Relaxed structures: Pbam Ca2SnO4(010) on Fm-3m CeO2(111)

2 cells of Ca2SnO4(010) on 3 of CeO2(111), with [101] along [1-21]; the film is strained by +1.6% and +0.1% in the plane and −0.8% along its normal. The learned potential PET-MAD placed the film on the substrate, for up to three pairs of terminations. DFT then relaxed up to 6 Å on each side of the interface, with the rest of the substrate held and the rest of the film rigid, and the same atoms of each slab alone.

The interface (16 Ca, 18 Ce, 68 O and 8 Sn atoms), relaxed in r2SCAN+rVV10:
110
Lattice="0 6.6408 0 -5.7511 -3.3204 0 0 0 50.4" pbc="T T F"
O -3.83 0.001 7
O -5.747 3.322 7
O -1.913 3.322 7
Ce -5.749 1.106 7.755
Ce -1.915 1.106 7.755
Ce -3.832 4.427 7.755
O -5.749 -1.106 8.553
O -1.915 -1.106 8.553
O -3.832 2.215 8.553
O -3.833 -2.213 10.074
O -5.75 1.108 10.074
O -1.916 1.108 10.074
Ce -1.919 -1.105 10.87
Ce -3.836 2.216 10.87
Ce -0.002 2.216 10.87
O -3.834 0 11.645
O 0 0 11.645
O -1.917 3.32 11.645
O -1.917 -1.107 13.207
O -3.834 2.214 13.207
O 0 2.214 13.207
Ce -3.834 0 13.99
Ce 0 0 13.99
Ce -1.917 3.32 13.99
O -3.834 -2.214 14.772
O -1.917 1.107 14.772
O 0 4.427 14.772
O -3.834 0 16.338
O 0 0 16.338
O -1.917 3.32 16.338
Ce -3.834 -2.214 17.12
Ce -1.917 1.107 17.12
Ce 0 4.427 17.12
O -1.917 -1.107 17.903
O -3.834 2.214 17.903
O 0 2.214 17.903
O -1.916 1.116 19.443
O -3.824 4.41 19.469
O -0.011 4.433 19.481
Ce -5.719 -1.094 20.238
Ce -1.942 -1.089 20.242
Ce -3.841 2.179 20.263
O -3.804 -0.019 20.981
O -0.041 0.069 21.034
O -1.895 3.269 21.076
O -4.002 2.107 22.536
O -1.973 -1.138 22.582
O -5.595 -1.009 22.702
Ce -0.024 0.049 23.325
Ce -1.855 3.302 23.322
Ce -3.729 0.016 23.543
O -1.966 1.186 23.857
O -3.727 4.072 24.191
O -0.229 4.652 24.437
O -2.993 -0.653 25.739
O -0.141 0.753 25.676
Sn -3.857 3.985 26.255
Sn -0.891 5.504 26.269
O -1.834 3.668 26.602
O -4.595 2.101 26.807
Ca -0.8 1.961 27.841
Ca -3.625 0.331 27.88
O -4.271 -1.913 28.062
O -1.361 -0.346 28.066
O -5.701 0.512 29.082
O -2.789 2.189 29.096
Ca -5.078 2.802 29.237
Ca -2.217 4.469 29.274
O -3.206 -0.448 30.499
O -0.327 1.204 30.502
Sn -5.293 -0.159 30.952
Sn -2.417 1.501 30.952
O -4.504 1.797 31.426
O -1.629 3.457 31.426
Ca -5.5 -3.103 32.7
Ca -2.624 -1.443 32.7
O -4.901 -0.824 32.82
O -2.026 0.837 32.82
O -3.464 3.328 33.888
O -0.588 4.988 33.888
Ca -4.064 1.047 34.007
Ca -1.188 2.707 34.007
O -3.067 -0.693 35.282
O -0.192 0.968 35.282
Sn -3.855 3.993 35.755
Sn -0.979 5.653 35.755
O -4.643 2.039 36.229
O -1.767 3.699 36.229
Ca -3.646 0.298 37.504
Ca -0.771 1.958 37.504
O -4.244 -1.982 37.623
O -1.369 -0.322 37.623
O -5.682 0.507 38.691
O -2.806 2.168 38.691
Ca -5.084 2.789 38.81
Ca -2.208 4.449 38.81
O -3.207 -0.454 40.079
O -0.332 1.206 40.079
Sn -5.295 -0.162 40.554
Sn -2.419 1.498 40.554
O -4.503 1.791 40.99
O -1.628 3.451 40.99
Ca -5.518 -3.095 42.297
Ca -2.642 -1.435 42.297
O -4.931 -0.794 42.453
O -2.056 0.866 42.453
Ca -4.204 1.268 43.408
Ca -1.329 2.928 43.408
O -3.496 3.361 43.404
O -0.621 5.021 43.404

The strained slab of Pbam Ca2SnO4(010) alone (16 Ca, 32 O and 8 Sn atoms), relaxed in r2SCAN+rVV10:
56
Lattice="0 6.6408 0 -5.7511 -3.3204 0 0 0 32" pbc="T T F"
O -2.952 -0.893 7.147
O -0.076 0.767 7.147
Sn -3.831 3.951 7.731
Sn -0.956 5.611 7.731
O -4.63 2.015 8.128
O -1.755 3.675 8.128
Ca -3.643 0.304 9.303
Ca -0.767 1.964 9.303
O -4.248 -1.968 9.548
O -1.373 -0.307 9.548
O -5.679 0.509 10.542
O -2.803 2.17 10.542
Ca -5.081 2.795 10.722
Ca -2.206 4.455 10.722
O -3.2 -0.461 11.965
O -0.325 1.199 11.965
Sn -5.289 -0.168 12.409
Sn -2.413 1.492 12.409
O -4.5 1.788 12.883
O -1.625 3.448 12.883
Ca -5.496 -3.112 14.158
Ca -2.621 -1.452 14.158
O -4.898 -0.833 14.277
O -2.022 0.827 14.277
O -3.46 3.319 15.345
O -0.584 4.979 15.345
Ca -4.06 1.038 15.464
Ca -1.184 2.698 15.464
O -3.063 -0.702 16.74
O -0.188 0.959 16.74
Sn -3.851 3.984 17.213
Sn -0.976 5.644 17.213
O -4.639 2.03 17.687
O -1.763 3.69 17.687
Ca -3.642 0.289 18.961
Ca -0.767 1.949 18.961
O -4.24 -1.991 19.081
O -1.365 -0.331 19.081
O -5.678 0.498 20.149
O -2.802 2.159 20.149
Ca -5.08 2.78 20.268
Ca -2.204 4.44 20.268
O -3.203 -0.463 21.537
O -0.328 1.197 21.537
Sn -5.291 -0.171 22.012
Sn -2.415 1.489 22.012
O -4.5 1.782 22.447
O -1.624 3.442 22.447
Ca -5.514 -3.104 23.755
Ca -2.638 -1.444 23.755
O -4.928 -0.803 23.911
O -2.052 0.857 23.911
Ca -4.201 1.259 24.866
Ca -1.325 2.919 24.866
O -3.493 3.352 24.861
O -0.617 5.012 24.861

The interface (16 Ca, 18 Ce, 68 O and 8 Sn atoms), relaxed in r2SCAN+rVV10:
110
Lattice="0 6.6408 0 -5.7511 -3.3204 0 0 0 50.4" pbc="T T F"
O -3.83 0.001 6.781
O -5.747 3.322 6.781
O -1.913 3.322 6.781
Ce -5.749 1.106 7.536
Ce -1.915 1.106 7.536
Ce -3.832 4.427 7.536
O -5.749 -1.106 8.335
O -1.915 -1.106 8.335
O -3.832 2.215 8.335
O -3.833 -2.213 9.855
O -5.75 1.108 9.855
O -1.916 1.108 9.855
Ce -1.919 -1.105 10.651
Ce -3.836 2.216 10.651
Ce -0.002 2.216 10.651
O -3.834 0 11.426
O 0 0 11.426
O -1.917 3.32 11.426
O -1.917 -1.107 12.988
O -3.834 2.214 12.988
O 0 2.214 12.988
Ce -3.834 0 13.771
Ce 0 0 13.771
Ce -1.917 3.32 13.771
O -3.834 -2.214 14.553
O -1.917 1.107 14.553
O 0 4.427 14.553
O -3.834 0 16.119
O 0 0 16.119
O -1.917 3.32 16.119
Ce -3.834 -2.214 16.901
Ce -1.917 1.107 16.901
Ce 0 4.427 16.901
O -1.917 -1.107 17.684
O -3.834 2.214 17.684
O 0 2.214 17.684
O -1.923 1.118 19.223
O -0.004 4.431 19.245
O -3.825 4.419 19.268
Ce -5.727 -1.15 20.036
Ce -1.896 -1.072 20.032
Ce -3.871 2.213 20.018
O -3.822 0.017 20.788
O -0.09 0.037 20.807
O -1.843 3.283 20.832
O -3.963 2.26 22.262
O -2.021 -1.164 22.44
O -5.493 -1.191 22.557
Ce -1.921 3.344 23.045
Ce -3.778 0.109 23.125
Ce -5.719 -3.302 23.469
O -1.961 1.227 23.645
O -0.067 4.474 24.098
O -3.57 3.469 24.491
O -3.394 -0.398 25.43
O -0.336 0.965 25.664
Ca -2.608 1.665 25.857
Ca -5.513 -0.011 26.006
Ca -4.032 4.24 26.64
O -1.813 3.669 26.941
O -4.701 1.985 26.961
Ca -1.187 5.94 27.021
O -5.073 -0.671 28.269
O -2.199 0.991 28.259
Sn -4.289 1.309 28.804
Sn -1.425 2.963 28.805
O -3.462 3.198 29.312
O -0.622 4.894 29.273
Ca -4.476 -1.701 30.473
Ca -1.609 -0.027 30.534
O -3.882 0.58 30.633
O -0.996 2.243 30.634
O -5.319 3.082 31.695
O -2.443 4.743 31.695
Ca -3.043 2.462 31.814
Ca -0.168 4.122 31.814
O -4.922 -0.938 33.09
O -2.047 0.722 33.09
Sn -5.71 -2.893 33.563
Sn -2.835 -1.233 33.563
O -3.623 3.454 34.037
O -0.747 5.114 34.037
Ca -5.501 0.052 35.311
Ca -2.626 1.713 35.311
O -3.224 -0.568 35.431
O -0.348 1.093 35.431
O -4.662 1.922 36.499
O -1.786 3.582 36.499
Ca -4.064 4.203 36.618
Ca -1.188 5.863 36.618
O -5.059 -0.698 37.892
O -2.183 0.962 37.892
Sn -4.272 1.255 38.366
Sn -1.397 2.916 38.366
O -3.484 3.21 38.808
O -0.608 4.87 38.808
Ca -4.479 -1.705 40.044
Ca -1.603 -0.045 40.044
O -3.881 0.578 40.232
O -1.006 2.239 40.232
O -5.312 3.056 41.222
O -2.436 4.716 41.222
Ca -3.043 2.447 41.478
Ca -0.168 4.107 41.478
O -4.933 -0.919 42.662
O -2.057 0.741 42.662
Sn -5.732 -2.86 43.039
Sn -2.856 -1.199 43.039
O -3.737 3.646 43.644
O -0.862 5.307 43.644

The strained slab of Pbam Ca2SnO4(010) alone (16 Ca, 32 O and 8 Sn atoms), relaxed in r2SCAN+rVV10:
56
Lattice="0 6.6408 0 -5.7511 -3.3204 0 0 0 30.72" pbc="T T F"
O -3.191 -0.592 6.499
Ca -5.359 -0.159 6.512
O -0.316 1.068 6.499
Ca -2.483 1.502 6.512
O -4.633 1.904 7.447
O -1.757 3.565 7.447
Ca -4.045 4.207 7.606
Ca -1.169 5.867 7.606
O -5.06 -0.676 8.91
O -2.184 0.985 8.91
Sn -4.271 1.278 9.354
Sn -1.395 2.938 9.354
O -3.482 3.232 9.816
O -0.607 4.892 9.816
Ca -4.483 -1.676 11.098
Ca -1.607 -0.016 11.098
O -3.884 0.608 11.219
O -1.008 2.268 11.219
O -5.319 3.096 12.271
O -2.444 4.756 12.271
Ca -3.043 2.475 12.39
Ca -0.168 4.135 12.39
O -4.923 -0.925 13.666
O -2.047 0.735 13.666
Sn -5.71 -2.88 14.139
Sn -2.835 -1.22 14.139
O -3.623 3.467 14.613
O -0.747 5.127 14.613
Ca -5.502 0.066 15.887
Ca -2.626 1.726 15.887
O -3.224 -0.554 16.007
O -0.348 1.106 16.007
O -4.662 1.935 17.074
O -1.786 3.596 17.074
Ca -4.064 4.217 17.194
Ca -1.188 5.877 17.194
O -5.059 -0.684 18.468
O -2.183 0.976 18.468
Sn -4.272 1.269 18.942
Sn -1.397 2.929 18.942
O -3.484 3.223 19.383
O -0.608 4.884 19.383
Ca -4.479 -1.692 20.62
Ca -1.603 -0.032 20.62
O -3.881 0.592 20.808
O -1.006 2.252 20.808
O -5.312 3.069 21.798
O -2.437 4.729 21.798
Ca -3.043 2.46 22.053
Ca -0.168 4.121 22.053
O -4.933 -0.906 23.238
O -2.057 0.754 23.238
Sn -5.732 -2.846 23.614
Sn -2.856 -1.186 23.614
O -3.737 3.66 24.219
O -0.862 5.32 24.219

The interface (16 Ca, 18 Ce, 68 O and 8 Sn atoms), relaxed in r2SCAN+rVV10:
110
Lattice="0 6.6408 0 -5.7511 -3.3204 0 0 0 50.4" pbc="T T F"
O -3.83 0.001 6.72
O -5.747 3.322 6.72
O -1.913 3.322 6.72
Ce -5.749 1.106 7.475
Ce -1.915 1.106 7.475
Ce -3.832 4.427 7.475
O -5.749 -1.106 8.274
O -1.915 -1.106 8.274
O -3.832 2.215 8.274
O -3.833 -2.213 9.795
O -5.75 1.108 9.795
O -1.916 1.108 9.795
Ce -1.919 -1.105 10.591
Ce -3.836 2.216 10.591
Ce -0.002 2.216 10.591
O -3.834 0 11.365
O 0 0 11.365
O -1.917 3.32 11.365
O -1.917 -1.107 12.927
O -3.834 2.214 12.927
O 0 2.214 12.927
Ce -3.834 0 13.71
Ce 0 0 13.71
Ce -1.917 3.32 13.71
O -3.834 -2.214 14.493
O -1.917 1.107 14.493
O 0 4.427 14.493
O -3.834 0 16.058
O 0 0 16.058
O -1.917 3.32 16.058
Ce -3.834 -2.214 16.841
Ce -1.917 1.107 16.841
Ce 0 4.427 16.841
O -1.917 -1.107 17.623
O -3.834 2.214 17.623
O 0 2.214 17.623
O -3.841 -2.205 19.2
O -5.745 1.11 19.174
O -1.913 1.093 19.189
Ce -3.795 2.223 19.962
Ce -0.023 2.24 19.971
Ce -1.927 5.498 19.975
O -1.899 3.304 20.72
O -3.856 0.053 20.773
O -5.738 3.283 20.765
O -0.021 2.193 22.296
O -2.018 5.462 22.268
O -3.726 2.294 22.391
Ce -5.729 3.297 22.979
Ce -3.841 0.026 23.052
Ce -1.872 3.331 23.302
O -0.041 4.464 23.655
O -1.801 0.895 23.854
O -3.952 -2.023 24.076
O -1.394 2.823 25.688
O -4.1 0.831 25.823
Ca -4.94 -1.16 26.035
Ca -1.985 0.645 26.078
O -0.982 5.51 27.119
O -3.937 3.793 27.173
Sn -4.661 1.807 27.535
Sn -1.824 3.565 27.53
O -5.516 -0.115 28.091
O -2.561 1.607 28.107
Ca -4.465 -1.861 29.37
Ca -1.568 -0.185 29.372
O -5.056 2.488 29.419
O -2.193 4.211 29.415
O -3.622 0.028 30.507
O -0.747 1.687 30.514
Ca -3.021 2.308 30.594
Ca -0.148 3.965 30.602
O -4.019 4.037 31.892
O -1.143 5.698 31.892
Sn -3.233 -0.65 32.366
Sn -0.357 1.01 32.366
O -5.319 -0.354 32.84
O -2.444 1.306 32.84
Ca -3.44 3.047 34.114
Ca -0.564 4.707 34.114
O -5.717 -2.975 34.234
O -2.841 -1.315 34.234
O -4.279 1.177 35.302
O -1.404 2.837 35.302
Ca -4.879 -1.104 35.421
Ca -2.003 0.556 35.421
O -3.882 3.797 36.697
O -1.007 5.457 36.697
Sn -4.67 1.842 37.17
Sn -1.795 3.502 37.17
O -5.458 -0.112 37.643
O -2.583 1.548 37.643
Ca -4.462 -1.853 38.918
Ca -1.586 -0.193 38.918
O -5.063 2.515 39.021
O -2.188 4.175 39.021
O -3.628 0.029 40.113
O -0.753 1.689 40.113
Ca -3.017 2.293 40.17
Ca -0.141 3.953 40.17
O -4.037 4.057 41.402
O -1.161 5.718 41.402
Sn -3.238 -0.648 41.987
Sn -0.362 1.012 41.987
O -5.338 -0.325 42.418
O -2.462 1.336 42.418
Ca -3.484 3.097 43.468
Ca -0.609 4.757 43.468
O -5.591 -3.218 43.707
O -2.716 -1.557 43.707

The strained slab of Pbam Ca2SnO4(010) alone (16 Ca, 32 O and 8 Sn atoms), relaxed in r2SCAN+rVV10:
56
Lattice="0 6.6408 0 -5.7511 -3.3204 0 0 0 32" pbc="T T F"
O -4.136 0.933 7.051
O -1.261 2.593 7.051
Ca -4.907 -1.052 7.298
Ca -2.032 0.608 7.298
O -3.885 3.819 8.338
O -1.01 5.479 8.338
Sn -4.661 1.843 8.768
Sn -1.786 3.503 8.768
O -5.46 -0.095 9.356
O -2.584 1.565 9.356
Ca -4.443 -1.856 10.603
Ca -1.568 -0.196 10.603
O -5.052 2.52 10.642
O -2.177 4.18 10.642
O -3.611 0.022 11.748
O -0.735 1.683 11.748
Ca -3.009 2.301 11.832
Ca -0.134 3.961 11.832
O -4.007 4.032 13.127
O -1.131 5.692 13.127
Sn -3.22 -0.656 13.601
Sn -0.345 1.004 13.601
O -5.307 -0.36 14.075
O -2.432 1.3 14.075
Ca -3.428 3.041 15.35
Ca -0.552 4.701 15.35
O -5.705 -2.981 15.469
O -2.829 -1.321 15.469
O -4.267 1.171 16.537
O -1.391 2.831 16.537
Ca -4.867 -1.11 16.656
Ca -1.991 0.55 16.656
O -3.87 3.791 17.932
O -0.995 5.451 17.932
Sn -4.658 1.836 18.405
Sn -1.783 3.496 18.405
O -5.446 -0.118 18.879
O -2.571 1.542 18.879
Ca -4.449 -1.859 20.153
Ca -1.574 -0.199 20.153
O -5.051 2.509 20.256
O -2.176 4.169 20.256
O -3.616 0.023 21.348
O -0.741 1.683 21.348
Ca -3.005 2.287 21.405
Ca -0.129 3.947 21.405
O -4.025 4.051 22.637
O -1.149 5.712 22.637
Sn -3.226 -0.654 23.222
Sn -0.35 1.006 23.222
O -5.326 -0.331 23.654
O -2.45 1.33 23.654
Ca -3.472 3.091 24.703
Ca -0.597 4.751 24.703
O -5.579 3.417 24.942
O -2.703 5.077 24.942
